Relaxed structures from a DFT study of N on S's site beside a vacancy of S in the same plane in free-standing monolayer 2H-WS2

They can include metastable forms and reference structures, such as a clean host or a free molecule. Learned potentials proposed many of the starting structures, and made any amorphous part.

A slab (NS70W36, charge +2, net moment 1 μB), relaxed in r2SCAN+rVV10:
107
Lattice="19.0199 0 0 -9.5099 16.4717 0 0 0 19" pbc="T T F"
S -0.021 1.822 7.774
S -1.597 4.584 7.865
S 3.182 1.833 8.008
S 15.861 1.83 7.982
S 1.581 4.609 7.977
S 14.267 4.594 8.005
S -3.186 7.316 7.999
S 0.014 7.314 7.992
S -1.586 10.075 8.045
S -7.921 15.546 8.028
S -4.738 15.548 8.049
S 7.915 15.552 8.042
S 6.35 1.839 8.074
S 9.513 1.836 8.085
S 12.678 1.836 8.065
S 4.747 4.586 8.079
S 7.92 4.584 8.099
S 11.098 4.584 8.086
S 3.171 7.327 8.074
S 6.34 7.323 8.104
S 9.505 7.318 8.103
S 12.666 7.322 8.072
S -4.76 10.06 8.064
S 1.593 10.068 8.069
S 4.757 10.059 8.098
S 7.917 10.062 8.103
S 11.09 10.063 8.09
S -6.339 12.803 8.07
S -3.163 12.813 8.064
S 0.007 12.812 8.071
S 3.167 12.807 8.087
S 6.337 12.806 8.089
S 9.504 12.801 8.078
S 4.745 15.546 8.057
S -1.579 15.56 8.073
S 1.586 15.56 8.075
W -1.498 2.789 9.441
W 0.006 0.097 9.532
W 1.477 2.714 9.48
W -0.08 5.44 9.487
W -3.101 5.457 9.499
W 3.167 0.011 9.582
W 6.336 0.005 9.627
W 9.511 0.001 9.641
W 12.693 0.007 9.628
W 15.849 0.024 9.591
W 4.729 2.736 9.613
W 11.107 2.754 9.641
W 14.324 2.756 9.572
W 3.127 5.484 9.615
W 12.715 5.488 9.626
W -1.579 8.203 9.565
W 1.566 8.222 9.614
W 14.273 8.217 9.614
W -6.332 10.977 9.639
W -3.169 10.977 9.62
W -0.008 10.97 9.624
W 3.168 10.972 9.65
W -7.928 13.739 9.616
W -4.755 13.725 9.623
W -1.579 13.723 9.632
W 1.584 13.734 9.642
W 4.755 13.732 9.642
W 7.927 13.751 9.629
W 7.928 2.746 9.65
W 6.322 5.491 9.658
W 9.512 5.485 9.662
W 4.738 8.226 9.659
W 7.926 8.233 9.67
W 11.099 8.237 9.654
W 6.335 10.987 9.662
W 9.507 10.985 9.655
N -0.047 1.882 10.448
S 3.067 1.847 11.116
S 15.986 1.919 11.087
S 1.427 4.505 11.085
S 14.393 4.57 11.123
S -3.112 7.235 11.114
S -0.056 7.216 11.112
S -7.955 15.621 11.128
S 7.951 15.64 11.136
S 6.315 1.83 11.191
S 9.521 1.83 11.207
S 12.735 1.852 11.169
S 4.7 4.555 11.186
S 7.916 4.571 11.219
S 11.134 4.575 11.204
S 3.124 7.298 11.193
S 6.327 7.315 11.226
S 9.519 7.316 11.225
S 12.707 7.31 11.196
S -4.737 10.044 11.187
S -1.589 10.023 11.164
S 1.564 10.043 11.193
S 4.744 10.061 11.221
S 7.923 10.075 11.225
S 11.106 10.072 11.212
S -6.341 12.825 11.187
S -3.168 12.806 11.188
S -0.003 12.799 11.196
S 3.165 12.816 11.206
S 6.346 12.837 11.206
S 9.515 12.839 11.194
S -4.775 15.566 11.173
S -1.592 15.557 11.196
S 1.597 15.568 11.201
S 4.775 15.585 11.186

A slab (NS70W36, charge +1), relaxed in r2SCAN+rVV10:
107
Lattice="19.0199 0 0 -9.5099 16.4717 0 0 0 19" pbc="T T F"
S -0.021 1.823 7.771
S -1.595 4.585 7.868
S 3.186 1.833 8.011
S 15.858 1.83 7.981
S 1.582 4.61 7.975
S 14.267 4.597 8.01
S -3.187 7.315 8.002
S 0.014 7.319 7.992
S -1.582 10.076 8.046
S -7.922 15.544 8.029
S -4.737 15.55 8.049
S 7.917 15.548 8.041
S 6.351 1.837 8.076
S 9.512 1.839 8.087
S 12.679 1.836 8.066
S 4.748 4.59 8.081
S 7.923 4.585 8.102
S 11.096 4.583 8.089
S 3.176 7.329 8.076
S 6.34 7.322 8.107
S 9.504 7.321 8.108
S 12.669 7.322 8.076
S -4.76 10.061 8.067
S 1.592 10.067 8.07
S 4.756 10.062 8.1
S 7.921 10.061 8.107
S 11.089 10.061 8.093
S -6.336 12.802 8.073
S -3.163 12.81 8.066
S 0.006 12.814 8.073
S 3.17 12.806 8.087
S 6.335 12.802 8.092
S 9.504 12.801 8.08
S 4.743 15.548 8.059
S -1.575 15.56 8.074
S 1.584 15.558 8.078
W -1.499 2.785 9.437
W 0.004 0.099 9.529
W 1.476 2.713 9.479
W -0.074 5.445 9.484
W -3.097 5.456 9.503
W 3.166 0.011 9.581
W 6.337 0 9.627
W 9.515 0.004 9.643
W 12.69 0.009 9.628
W 15.853 0.022 9.589
W 4.736 2.74 9.613
W 11.108 2.75 9.642
W 14.322 2.759 9.573
W 3.122 5.489 9.615
W 12.712 5.49 9.628
W -4.742 8.219 9.617
W -1.582 8.206 9.566
W 1.567 8.218 9.614
W -6.334 10.978 9.641
W -3.167 10.972 9.621
W -0.001 10.973 9.625
W -7.926 13.736 9.617
W -4.75 13.728 9.624
W -1.583 13.726 9.633
W 1.585 13.728 9.643
W 4.756 13.734 9.643
W 7.925 13.75 9.629
W 7.924 2.748 9.652
W 6.322 5.486 9.661
W 9.517 5.489 9.665
W 4.745 8.23 9.66
W 7.921 8.236 9.673
W 11.1 8.233 9.658
W 3.164 10.977 9.651
W 6.336 10.982 9.664
W 9.511 10.987 9.657
N -0.045 1.887 10.445
S 3.071 1.848 11.113
S 15.983 1.918 11.083
S 1.425 4.505 11.084
S 14.392 4.572 11.124
S -3.111 7.235 11.117
S -0.054 7.22 11.111
S -7.957 15.622 11.125
S 7.954 15.639 11.133
S 6.315 1.827 11.191
S 9.52 1.832 11.208
S 12.737 1.852 11.17
S 4.698 4.558 11.186
S 7.918 4.571 11.221
S 11.132 4.574 11.206
S 3.128 7.299 11.192
S 6.325 7.313 11.229
S 9.518 7.318 11.228
S 12.71 7.311 11.198
S -4.736 10.046 11.188
S -1.585 10.024 11.164
S 1.563 10.041 11.193
S 4.742 10.064 11.222
S 7.926 10.075 11.228
S 11.106 10.071 11.214
S -6.338 12.825 11.186
S -3.169 12.803 11.188
S -0.004 12.802 11.196
S 3.168 12.816 11.208
S 6.345 12.835 11.205
S 9.515 12.841 11.194
S -4.774 15.569 11.173
S -1.589 15.556 11.197
S 1.596 15.565 11.201
S 4.776 15.588 11.183

A slab (NS70W36, net moment 1 μB), relaxed in r2SCAN+rVV10:
107
Lattice="19.0199 0 0 -9.5099 16.4717 0 0 0 19" pbc="T T F"
S -0.018 1.818 7.772
S -1.595 4.575 7.865
S 3.184 1.834 8.004
S 15.857 1.83 7.97
S 1.579 4.605 7.97
S 14.268 4.596 8.007
S -3.186 7.312 7.999
S 0.013 7.314 7.991
S -1.583 10.076 8.045
S -7.925 15.543 8.021
S 7.92 15.543 8.027
S -4.741 15.552 8.048
S 6.347 1.839 8.073
S 9.512 1.84 8.087
S 12.68 1.836 8.059
S 4.749 4.59 8.075
S 7.923 4.584 8.101
S 11.095 4.584 8.086
S 3.175 7.323 8.074
S 6.338 7.322 8.107
S 9.504 7.321 8.107
S 12.669 7.322 8.074
S -4.762 10.062 8.067
S 1.592 10.064 8.071
S 4.757 10.061 8.101
S 7.92 10.06 8.106
S 11.088 10.061 8.093
S -6.339 12.803 8.069
S -3.166 12.811 8.066
S 0.006 12.815 8.074
S 3.172 12.806 8.087
S 6.337 12.803 8.087
S 9.505 12.8 8.076
S 4.749 15.55 8.055
S -1.577 15.561 8.075
S 1.586 15.559 8.078
W -1.495 2.769 9.432
W -0.003 0.098 9.519
W 1.48 2.716 9.475
W -0.081 5.442 9.483
W -3.09 5.455 9.501
W 3.16 0.01 9.577
W 6.334 0.003 9.627
W 9.515 0.005 9.642
W 12.695 0.01 9.626
W 15.864 0.024 9.581
W 4.731 2.745 9.611
W 11.111 2.751 9.639
W 14.318 2.765 9.567
W 3.125 5.48 9.611
W 12.71 5.49 9.625
W -4.742 8.217 9.615
W -1.584 8.204 9.564
W 1.567 8.213 9.614
W -6.336 10.979 9.641
W -3.168 10.972 9.621
W -0.001 10.972 9.625
W -7.929 13.738 9.615
W -4.756 13.73 9.623
W -1.584 13.726 9.633
W 1.588 13.729 9.643
W 4.759 13.737 9.641
W 7.929 13.746 9.625
W 7.921 2.747 9.651
W 6.323 5.487 9.659
W 9.516 5.489 9.664
W 4.742 8.228 9.66
W 7.921 8.235 9.673
W 11.1 8.233 9.657
W 3.164 10.975 9.652
W 6.337 10.984 9.664
W 9.51 10.986 9.656
N -0.043 1.887 10.465
S 3.063 1.849 11.112
S 15.985 1.922 11.081
S 1.422 4.501 11.086
S 14.393 4.573 11.124
S -3.111 7.233 11.121
S -0.056 7.215 11.112
S -7.965 15.627 11.126
S 7.96 15.639 11.134
S 6.309 1.83 11.191
S 9.522 1.834 11.206
S 12.742 1.854 11.168
S 4.697 4.559 11.187
S 7.917 4.571 11.22
S 11.133 4.574 11.205
S 3.127 7.292 11.193
S 6.324 7.312 11.228
S 9.519 7.318 11.228
S 12.711 7.309 11.197
S -4.738 10.045 11.188
S -1.586 10.021 11.162
S 1.563 10.037 11.193
S 4.743 10.063 11.222
S 7.926 10.075 11.228
S 11.105 10.071 11.214
S -6.343 12.828 11.188
S -3.173 12.805 11.187
S -0.004 12.802 11.195
S 3.172 12.817 11.207
S 6.349 12.838 11.205
S 9.514 12.842 11.194
S -4.782 15.573 11.171
S -1.591 15.559 11.195
S 1.6 15.568 11.198
S 4.787 15.593 11.178

A slab (NS70W36, charge +1), relaxed in HSE06:
107
Lattice="18.9535 0 0 -9.4768 16.4142 0 0 0 19" pbc="T T F"
S -0.024 1.819 7.784
S -1.589 4.573 7.876
S 3.176 1.826 8.011
S 15.801 1.822 7.99
S 1.579 4.599 7.975
S 14.218 4.584 8.01
S -3.177 7.29 8.001
S 0.016 7.295 7.99
S -1.577 10.041 8.043
S -7.893 15.491 8.033
S -4.72 15.495 8.048
S 7.888 15.498 8.047
S 6.328 1.831 8.071
S 9.478 1.833 8.084
S 12.633 1.829 8.065
S 4.731 4.574 8.077
S 7.896 4.569 8.097
S 11.057 4.568 8.086
S 3.166 7.304 8.071
S 6.318 7.297 8.101
S 9.471 7.296 8.102
S 12.625 7.297 8.073
S -4.745 10.027 8.064
S 1.586 10.033 8.066
S 4.741 10.028 8.095
S 7.894 10.028 8.102
S 11.049 10.027 8.09
S -6.314 12.758 8.071
S -3.153 12.765 8.063
S 0.005 12.77 8.069
S 3.158 12.761 8.083
S 6.314 12.76 8.089
S 9.471 12.76 8.078
S -1.571 15.506 8.071
S 1.576 15.503 8.075
S 4.722 15.492 8.058
W -1.494 2.784 9.446
W 0.009 0.1 9.534
W 1.473 2.705 9.475
W -3.094 5.44 9.501
W -0.065 5.429 9.48
W 3.158 0.01 9.578
W 6.315 0.001 9.621
W 9.48 0.004 9.635
W 12.642 0.007 9.622
W 15.789 0.018 9.589
W 4.72 2.731 9.607
W 7.895 2.739 9.643
W 11.067 2.742 9.636
W 14.27 2.748 9.571
W 3.113 5.471 9.609
W 12.667 5.471 9.623
W -4.727 8.191 9.611
W -1.576 8.178 9.56
W 1.564 8.19 9.607
W 11.061 8.205 9.649
W -6.313 10.939 9.634
W -3.157 10.934 9.614
W -0.001 10.935 9.617
W 3.153 10.938 9.643
W 9.477 10.95 9.65
W -7.899 13.687 9.613
W -4.734 13.681 9.619
W -1.578 13.677 9.626
W 1.578 13.679 9.635
W 4.738 13.685 9.636
W 7.897 13.704 9.626
W 6.302 5.469 9.651
W 9.483 5.471 9.656
W 4.729 8.202 9.651
W 7.894 8.208 9.663
W 6.314 10.944 9.656
N -0.05 1.882 10.438
S 3.065 1.842 11.105
S 15.916 1.9 11.078
S 1.428 4.493 11.077
S 14.337 4.556 11.119
S -3.103 7.215 11.108
S -0.05 7.2 11.101
S -7.922 15.563 11.119
S 7.92 15.582 11.128
S 6.293 1.822 11.181
S 9.485 1.827 11.196
S 12.688 1.844 11.161
S 4.685 4.544 11.175
S 7.89 4.556 11.208
S 11.09 4.559 11.195
S 3.119 7.277 11.182
S 6.304 7.289 11.215
S 9.484 7.294 11.215
S 12.664 7.286 11.187
S -4.721 10.012 11.178
S -1.579 9.989 11.152
S 1.559 10.007 11.181
S 4.726 10.028 11.209
S 7.898 10.04 11.216
S 11.066 10.036 11.203
S -6.315 12.779 11.177
S -3.158 12.758 11.177
S -0.005 12.756 11.184
S 3.155 12.769 11.196
S 6.322 12.789 11.195
S 9.482 12.796 11.187
S -4.755 15.514 11.165
S -1.584 15.502 11.185
S 1.587 15.509 11.19
S 4.75 15.527 11.175

A slab (NS70W36, net moment 1 μB), relaxed in HSE06:
107
Lattice="18.9535 0 0 -9.4768 16.4142 0 0 0 19" pbc="T T F"
S -0.02 1.812 7.783
S -1.587 4.563 7.873
S 3.173 1.825 8.003
S 15.803 1.823 7.975
S 1.572 4.591 7.973
S 14.221 4.581 8.01
S -3.175 7.285 8.002
S 0.015 7.29 7.993
S -1.577 10.04 8.046
S -7.897 15.488 8.022
S -4.724 15.497 8.047
S 7.891 15.49 8.03
S 6.324 1.832 8.071
S 9.479 1.833 8.085
S 12.636 1.83 8.059
S 4.732 4.573 8.073
S 7.895 4.568 8.099
S 11.057 4.568 8.086
S 3.164 7.297 8.073
S 6.316 7.296 8.104
S 9.472 7.296 8.104
S 12.627 7.296 8.076
S -4.744 10.026 8.067
S 1.587 10.029 8.071
S 4.741 10.027 8.099
S 7.893 10.026 8.104
S 11.051 10.026 8.092
S -6.317 12.758 8.069
S -3.155 12.766 8.066
S 0.006 12.77 8.074
S 3.161 12.762 8.086
S 6.315 12.76 8.086
S 9.472 12.757 8.074
S -1.572 15.507 8.074
S 1.58 15.505 8.078
S 4.731 15.495 8.056
W -1.492 2.762 9.433
W -0.003 0.094 9.519
W 1.478 2.708 9.472
W -3.083 5.437 9.502
W -0.076 5.427 9.483
W 3.149 0.009 9.574
W 6.312 0.003 9.622
W 9.481 0.005 9.637
W 12.65 0.01 9.621
W 15.807 0.023 9.579
W 4.714 2.736 9.605
W 7.893 2.738 9.644
W 11.072 2.742 9.634
W 14.267 2.755 9.566
W 3.115 5.461 9.607
W 12.666 5.471 9.622
W -4.725 8.188 9.613
W -1.578 8.175 9.562
W 1.564 8.185 9.61
W -6.314 10.941 9.636
W -3.157 10.934 9.617
W -0.001 10.934 9.62
W 3.154 10.937 9.646
W -7.901 13.689 9.611
W -4.739 13.682 9.619
W -1.579 13.678 9.628
W 1.582 13.681 9.637
W 4.743 13.688 9.636
W 7.902 13.698 9.621
W 6.302 5.468 9.652
W 9.483 5.47 9.657
W 4.727 8.199 9.653
W 7.894 8.206 9.665
W 11.062 8.205 9.651
W 6.316 10.946 9.657
W 9.477 10.948 9.65
N -0.046 1.881 10.457
S 3.055 1.842 11.104
S 15.924 1.91 11.077
S 1.423 4.487 11.08
S 14.34 4.556 11.12
S -3.101 7.211 11.116
S -0.053 7.194 11.107
S -7.936 15.569 11.119
S 7.93 15.583 11.128
S 6.286 1.825 11.181
S 9.487 1.828 11.195
S 12.696 1.847 11.16
S 4.683 4.542 11.178
S 7.89 4.555 11.209
S 11.093 4.558 11.196
S 3.118 7.267 11.184
S 6.302 7.287 11.216
S 9.485 7.293 11.217
S 12.666 7.284 11.189
S -4.722 10.011 11.18
S -1.58 9.987 11.154
S 1.559 10.003 11.184
S 4.728 10.028 11.21
S 7.898 10.039 11.217
S 11.066 10.036 11.204
S -6.321 12.783 11.179
S -3.162 12.76 11.178
S -0.003 12.757 11.185
S 3.161 12.772 11.197
S 6.327 12.793 11.196
S 9.481 12.797 11.186
S -4.764 15.518 11.163
S -1.586 15.505 11.186
S 1.593 15.513 11.189
S 4.767 15.537 11.17

A slab (NS70W36, charge -1), relaxed in r2SCAN+rVV10:
107
Lattice="19.0199 0 0 -9.5099 16.4717 0 0 0 19" pbc="T T F"
S -0.015 1.812 7.772
S -1.593 4.556 7.876
S 3.178 1.838 8.004
S 15.858 1.832 7.966
S 1.573 4.595 7.974
S 14.271 4.596 8.014
S -3.184 7.305 8.006
S 0.01 7.305 8.001
S -1.584 10.073 8.049
S -7.933 15.546 8.02
S 7.927 15.542 8.02
S 6.342 1.839 8.072
S 9.512 1.838 8.087
S 12.683 1.836 8.056
S 4.75 4.59 8.07
S 7.924 4.583 8.101
S 11.097 4.583 8.086
S 3.172 7.317 8.075
S 6.337 7.322 8.106
S 9.505 7.321 8.108
S 12.672 7.322 8.079
S -4.761 10.06 8.072
S 1.591 10.059 8.075
S 4.756 10.061 8.102
S 7.921 10.06 8.107
S 11.091 10.062 8.096
S -6.343 12.806 8.071
S -3.169 12.812 8.07
S 0.006 12.814 8.077
S 3.174 12.807 8.089
S 6.34 12.805 8.086
S 9.506 12.798 8.076
S -4.748 15.554 8.05
S -1.58 15.561 8.077
S 1.589 15.559 8.08
S 4.757 15.553 8.055
W -1.482 2.74 9.436
W -0.009 0.107 9.517
W 1.477 2.717 9.478
W -0.09 5.438 9.494
W -3.078 5.455 9.509
W 3.151 0.013 9.579
W 6.33 0.005 9.628
W 9.515 0.005 9.642
W 12.7 0.011 9.625
W 15.877 0.026 9.578
W 7.919 2.746 9.65
W 11.114 2.75 9.638
W 4.728 2.751 9.61
W 14.312 2.773 9.568
W 3.129 5.473 9.611
W 12.71 5.491 9.627
W -4.739 8.215 9.62
W -1.586 8.203 9.571
W 1.566 8.207 9.618
W -6.336 10.982 9.644
W -3.168 10.973 9.624
W -0.002 10.97 9.628
W -7.933 13.739 9.618
W -4.76 13.733 9.626
W -1.585 13.727 9.635
W 1.589 13.729 9.643
W 4.763 13.739 9.641
W 7.934 13.744 9.625
W 6.324 5.486 9.658
W 9.517 5.488 9.663
W 4.74 8.226 9.66
W 7.921 8.234 9.672
W 11.102 8.233 9.659
W 3.164 10.975 9.652
W 6.338 10.986 9.663
W 9.51 10.984 9.657
N -0.042 1.892 10.504
S 3.055 1.855 11.115
S 15.986 1.927 11.081
S 1.424 4.494 11.096
S 14.395 4.575 11.129
S -3.107 7.231 11.134
S -0.06 7.211 11.122
S -7.977 15.635 11.132
S 7.971 15.643 11.141
S 6.304 1.833 11.192
S 9.522 1.834 11.204
S 12.745 1.855 11.169
S 4.699 4.56 11.189
S 7.917 4.569 11.219
S 11.134 4.572 11.206
S 3.127 7.284 11.196
S 6.323 7.311 11.227
S 9.518 7.317 11.228
S 12.712 7.308 11.2
S -4.738 10.045 11.191
S -1.586 10.022 11.166
S 1.564 10.034 11.194
S 4.743 10.063 11.221
S 7.925 10.074 11.228
S 11.105 10.071 11.216
S -6.348 12.832 11.193
S -3.175 12.807 11.188
S -0.003 12.802 11.196
S 3.175 12.819 11.206
S 6.353 12.841 11.207
S 9.514 12.841 11.197
S -4.789 15.578 11.171
S -1.593 15.561 11.195
S 1.603 15.569 11.197
S 4.798 15.598 11.176

A slab (NS70W36, charge -1), relaxed in HSE06:
107
Lattice="18.9535 0 0 -9.4768 16.4142 0 0 0 19" pbc="T T F"
S -0.018 1.805 7.781
S -1.586 4.538 7.885
S 3.166 1.831 8.005
S 15.804 1.825 7.969
S 1.568 4.58 7.976
S 14.222 4.582 8.017
S -3.173 7.277 8.009
S 0.012 7.278 8.001
S -1.578 10.038 8.049
S -7.905 15.492 8.022
S 7.9 15.489 8.022
S 6.32 1.833 8.071
S 9.478 1.832 8.086
S 12.638 1.83 8.056
S 4.736 4.574 8.069
S 7.897 4.567 8.1
S 11.059 4.568 8.087
S 3.163 7.291 8.074
S 6.317 7.297 8.105
S 9.473 7.296 8.108
S 12.628 7.297 8.081
S -4.744 10.024 8.073
S 1.586 10.023 8.075
S 4.741 10.026 8.101
S 7.894 10.025 8.106
S 11.053 10.026 8.096
S -6.321 12.761 8.072
S -3.159 12.767 8.07
S 0.006 12.769 8.076
S 3.164 12.762 8.088
S 6.32 12.761 8.085
S 9.473 12.753 8.076
S -4.732 15.5 8.051
S -1.575 15.507 8.077
S 1.583 15.505 8.079
S 4.74 15.498 8.055
W -1.478 2.727 9.438
W -0.01 0.105 9.516
W 1.473 2.709 9.476
W -3.069 5.434 9.509
W -0.086 5.421 9.492
W 3.14 0.013 9.576
W 6.308 0.005 9.623
W 9.481 0.004 9.637
W 12.655 0.011 9.62
W 15.821 0.024 9.574
W 4.712 2.743 9.605
W 7.892 2.736 9.644
W 11.074 2.74 9.634
W 14.26 2.764 9.565
W 3.122 5.455 9.606
W 12.665 5.472 9.624
W -4.722 8.186 9.618
W -1.579 8.174 9.567
W 1.562 8.178 9.614
W -6.314 10.942 9.64
W -3.157 10.934 9.62
W -0.001 10.932 9.623
W 3.154 10.936 9.647
W -4.744 13.684 9.622
W -1.58 13.678 9.63
W 1.583 13.68 9.638
W 4.747 13.69 9.636
W 7.907 13.695 9.621
W 11.047 13.691 9.615
W 6.303 5.468 9.652
W 9.484 5.469 9.658
W 4.725 8.198 9.654
W 7.894 8.205 9.667
W 11.063 8.205 9.655
W 6.317 10.948 9.658
W 9.478 10.946 9.653
N -0.042 1.889 10.499
S 3.045 1.85 11.107
S 15.924 1.915 11.075
S 1.427 4.482 11.089
S 14.341 4.558 11.124
S -3.095 7.207 11.127
S -0.058 7.188 11.114
S -7.948 15.579 11.125
S 7.943 15.586 11.134
S 6.282 1.827 11.182
S 9.488 1.827 11.194
S 12.699 1.847 11.16
S 4.686 4.545 11.18
S 7.89 4.554 11.209
S 11.094 4.556 11.197
S 3.119 7.259 11.186
S 6.302 7.286 11.217
S 9.485 7.291 11.219
S 12.667 7.283 11.193
S -4.721 10.01 11.183
S -1.58 9.986 11.157
S 1.559 9.999 11.185
S 4.728 10.028 11.211
S 7.898 10.039 11.218
S 11.067 10.036 11.208
S -6.326 12.787 11.184
S -3.164 12.762 11.179
S -0.003 12.757 11.186
S 3.164 12.773 11.196
S 6.331 12.796 11.197
S 9.48 12.795 11.189
S -4.772 15.523 11.163
S -1.588 15.506 11.185
S 1.597 15.514 11.187
S 4.78 15.542 11.167

A slab (NS70W36, charge -2, net moment 1 μB), relaxed in r2SCAN+rVV10:
107
Lattice="19.0199 0 0 -9.5099 16.4717 0 0 0 19" pbc="T T F"
S -0.021 1.83 7.778
S -1.592 4.58 7.869
S 1.615 4.58 7.938
S 3.181 1.833 8
S 12.673 1.827 8.045
S 15.865 1.845 7.973
S 14.233 4.581 7.982
S -3.181 7.317 7.992
S 0.011 7.329 7.977
S -1.584 10.067 8.049
S -7.939 15.556 8.025
S 7.931 15.556 8.029
S 6.345 1.832 8.064
S 9.507 1.831 8.079
S 4.767 4.584 8.055
S 7.925 4.579 8.091
S 11.085 4.578 8.074
S 3.18 7.322 8.058
S 6.342 7.325 8.096
S 9.504 7.323 8.098
S 12.668 7.324 8.066
S -4.761 10.064 8.066
S 1.593 10.067 8.067
S 4.759 10.069 8.096
S 7.922 10.068 8.103
S 11.09 10.067 8.092
S -6.345 12.811 8.072
S -3.17 12.811 8.071
S 0.004 12.812 8.077
S 3.177 12.813 8.089
S 6.343 12.816 8.087
S 9.505 12.807 8.078
S -4.749 15.552 8.05
S -1.582 15.556 8.076
S 1.587 15.555 8.078
S 4.761 15.561 8.057
W -1.485 2.783 9.447
W -0.011 0.129 9.525
W 1.483 2.72 9.474
W -0.02 5.424 9.451
W 15.874 5.417 9.476
W 3.154 0.015 9.579
W 6.331 0.002 9.626
W 9.512 0.001 9.639
W 12.695 0.011 9.623
W 15.875 0.04 9.582
W 4.736 2.75 9.601
W 7.919 2.742 9.642
W 11.106 2.745 9.629
W 14.293 2.773 9.558
W 3.146 5.469 9.589
W 6.33 5.486 9.646
W 12.698 5.483 9.611
W -4.74 8.214 9.604
W -1.581 8.191 9.562
W 1.571 8.209 9.598
W 4.745 8.229 9.647
W 11.1 8.234 9.649
W -6.335 10.983 9.641
W -3.167 10.971 9.622
W -0.002 10.97 9.624
W 3.166 10.978 9.647
W -7.934 13.745 9.62
W -4.76 13.732 9.627
W -1.586 13.724 9.636
W 1.587 13.728 9.643
W 4.764 13.746 9.642
W 7.935 13.752 9.629
W 9.513 5.487 9.653
W 7.922 8.237 9.664
W 6.339 10.992 9.66
W 9.511 10.989 9.656
N -0.035 1.908 10.516
S 3.063 1.859 11.111
S 15.981 1.949 11.086
S 1.449 4.496 11.088
S 14.369 4.563 11.13
S -3.121 7.202 11.106
S -0.04 7.19 11.097
S -7.977 15.643 11.135
S 7.971 15.655 11.145
S 6.306 1.832 11.186
S 9.519 1.832 11.198
S 12.735 1.853 11.163
S 4.706 4.561 11.177
S 7.918 4.568 11.209
S 11.127 4.57 11.195
S 3.131 7.282 11.175
S 6.324 7.312 11.216
S 9.518 7.317 11.218
S 12.712 7.304 11.183
S -4.737 10.038 11.185
S -1.585 10.008 11.158
S 1.566 10.028 11.185
S 4.745 10.062 11.213
S 7.925 10.075 11.222
S 11.106 10.069 11.21
S -6.348 12.832 11.192
S -3.175 12.803 11.189
S -0.003 12.798 11.196
S 3.176 12.819 11.205
S 6.353 12.846 11.207
S 9.514 12.845 11.198
S -4.788 15.577 11.172
S -1.594 15.559 11.194
S 1.6 15.567 11.196
S 4.796 15.606 11.178

A slab (NS70W36, charge -2, net moment 1 μB), relaxed in HSE06:
107
Lattice="18.9535 0 0 -9.4768 16.4142 0 0 0 19" pbc="T T F"
S 0.02 1.791 7.764
S -1.572 4.54 7.884
S 3.158 1.838 8.026
S 15.78 1.802 7.953
S 1.567 4.569 7.996
S 14.234 4.576 8.034
S -3.165 7.275 8.026
S 0.02 7.32 7.99
S -7.9 15.483 8.025
S 7.898 15.477 8.023
S 6.316 1.835 8.093
S 9.476 1.833 8.106
S 12.634 1.826 8.069
S 4.734 4.573 8.089
S 7.897 4.565 8.122
S 11.064 4.564 8.106
S 3.163 7.291 8.088
S 6.317 7.293 8.125
S 9.477 7.289 8.128
S 12.636 7.289 8.099
S -4.74 10.02 8.086
S 1.589 10.036 8.085
S 4.74 10.024 8.115
S 7.895 10.018 8.122
S 11.057 10.017 8.111
S -1.578 10.056 8.053
S 9.475 12.742 8.084
S -6.317 12.756 8.082
S -3.16 12.774 8.083
S 0.004 12.779 8.089
S 3.161 12.765 8.101
S 6.315 12.754 8.095
S -4.734 15.504 8.066
S -1.578 15.513 8.095
S 1.578 15.507 8.094
S 4.733 15.493 8.066
W -1.52 2.692 9.402
W -0.01 0.103 9.509
W 1.452 2.69 9.495
W -3.038 5.426 9.529
W -0.102 5.496 9.484
W 3.137 0.014 9.588
W 6.304 0.006 9.642
W 12.652 0.008 9.634
W 15.812 0.025 9.578
W 4.708 2.744 9.627
W 14.266 2.745 9.574
W 3.116 5.455 9.617
W 12.674 5.464 9.64
W -4.714 8.183 9.632
W -1.568 8.197 9.571
W 1.56 8.192 9.621
W -3.156 10.941 9.631
W -0.002 10.943 9.632
W -4.745 13.686 9.635
W -1.582 13.683 9.645
W 4.746 13.689 9.647
W 7.906 13.685 9.626
W 11.048 13.682 9.621
W 9.479 0.006 9.655
W 7.89 2.735 9.666
W 11.075 2.737 9.652
W 6.302 5.466 9.672
W 9.488 5.465 9.679
W 4.724 8.198 9.669
W 7.897 8.201 9.685
W 11.07 8.198 9.672
W -6.31 10.939 9.653
W 3.154 10.941 9.66
W 6.316 10.944 9.671
W 9.48 10.939 9.665
W 1.582 13.684 9.652
N -0.055 1.852 10.495
S 3.037 1.851 11.126
S 15.928 1.912 11.098
S 1.397 4.5 11.083
S 14.362 4.547 11.135
S -3.076 7.208 11.137
S -0.062 7.219 11.137
S -7.957 15.573 11.128
S 7.942 15.582 11.129
S 6.278 1.827 11.203
S 9.488 1.827 11.214
S 12.703 1.843 11.174
S 4.677 4.547 11.198
S 7.89 4.553 11.23
S 11.102 4.552 11.216
S 3.112 7.261 11.195
S 6.3 7.287 11.234
S 9.49 7.288 11.236
S 12.678 7.276 11.208
S -4.715 10.009 11.195
S -1.579 9.999 11.166
S 1.559 10.008 11.196
S 4.727 10.028 11.224
S 7.899 10.036 11.231
S 11.071 10.032 11.221
S -6.327 12.785 11.195
S -3.167 12.766 11.192
S -0.004 12.762 11.2
S 3.164 12.776 11.21
S 6.332 12.795 11.207
S 9.48 12.791 11.195
S -4.78 15.524 11.178
S -1.591 15.507 11.203
S 1.597 15.515 11.204
S 4.782 15.541 11.178
